Relaxed structures: PbO on BiTeI

In the stack, the two sheets are strained by up to about 3% to share a cell.

The stack (Bi14I14O30Pb30Te14), relaxed in r2SCAN+rVV10:
102
Lattice="11.6741 0 0 0 19.8325 0 0 0 23.9755" pbc="T T F"
Te 5.017 0.951 7.009
Te 0.854 2.366 7.009
Te 8.356 3.787 7.008
Te 4.188 5.196 7.009
Te 0.021 6.615 7.003
Te 7.518 8.037 7.003
Te 3.349 9.447 7.003
Te 10.857 10.871 6.997
Te 6.678 12.291 6.999
Te 2.51 13.701 7.002
Te 10.02 15.128 6.999
Te 5.844 16.54 7.002
Te 1.679 17.951 7.007
Te 9.187 19.376 7.006
Bi 0.001 0.003 8.711
Bi 7.506 1.414 8.713
Bi 3.334 2.834 8.718
Bi 10.84 4.252 8.712
Bi 6.668 5.661 8.71
Bi 2.498 7.088 8.713
Bi 10.007 8.497 8.698
Bi 5.834 9.916 8.704
Bi 1.666 11.338 8.703
Bi 9.175 12.744 8.693
Bi 5.005 14.17 8.708
Bi 0.836 15.584 8.703
Bi 8.343 16.997 8.705
Bi 4.172 18.417 8.716
I 2.483 0.46 10.816
I 9.991 1.877 10.794
I 5.83 3.308 10.806
I 1.663 4.704 10.807
I 9.179 6.131 10.776
I 5.002 7.56 10.796
I 0.831 8.943 10.782
I 8.335 10.387 10.755
I 4.156 11.804 10.791
I 11.651 13.191 10.77
I 7.476 14.641 10.767
I 3.312 16.045 10.804
I 10.805 17.45 10.784
I 6.645 18.889 10.795
Pb 0.315 2.155 14.539
Pb 4.198 2.152 14.541
Pb 8.088 2.152 14.54
Pb 0.306 6.124 14.539
Pb 4.196 6.11 14.545
Pb 4.2 10.079 14.544
Pb 4.204 14.053 14.54
Pb 4.203 18.023 14.538
Pb 8.099 18.015 14.544
Pb 8.081 6.119 14.557
Pb 0.306 10.097 14.553
Pb 8.087 10.081 14.571
Pb 8.1 14.045 14.562
Pb 0.315 14.064 14.561
Pb 0.321 18.024 14.551
O 0.313 0.173 15.744
O 4.201 0.172 15.738
O 8.093 0.168 15.736
O 0.31 4.138 15.734
O 4.199 4.132 15.746
O 8.091 4.134 15.744
O 0.31 8.107 15.737
O 4.199 8.096 15.738
O 4.202 12.068 15.734
O 4.203 16.038 15.734
O 8.092 16.034 15.746
O 2.254 2.154 15.782
O 6.146 2.153 15.78
O 10.039 2.152 15.772
O 2.25 6.119 15.779
O 6.14 6.117 15.792
O 10.037 6.121 15.781
O 8.09 8.1 15.761
O 2.256 10.087 15.782
O 6.138 10.084 15.795
O 10.04 10.086 15.797
O 0.312 12.076 15.751
O 8.091 12.066 15.763
O 2.264 14.055 15.789
O 6.145 14.053 15.784
O 10.042 14.054 15.799
O 0.314 16.043 15.756
O 2.264 18.021 15.787
O 6.148 18.021 15.776
O 10.042 18.02 15.781
Pb 2.258 0.172 16.977
Pb 6.147 0.17 16.971
Pb 10.038 0.172 16.972
Pb 2.252 4.136 16.975
Pb 6.145 4.131 16.979
Pb 10.04 4.134 16.97
Pb 2.254 8.101 16.973
Pb 6.139 8.099 16.984
Pb 10.044 8.1 16.981
Pb 2.262 12.069 16.977
Pb 6.138 12.071 16.981
Pb 10.042 12.07 16.989
Pb 2.265 16.039 16.98
Pb 6.144 16.039 16.974
Pb 10.038 16.042 16.983
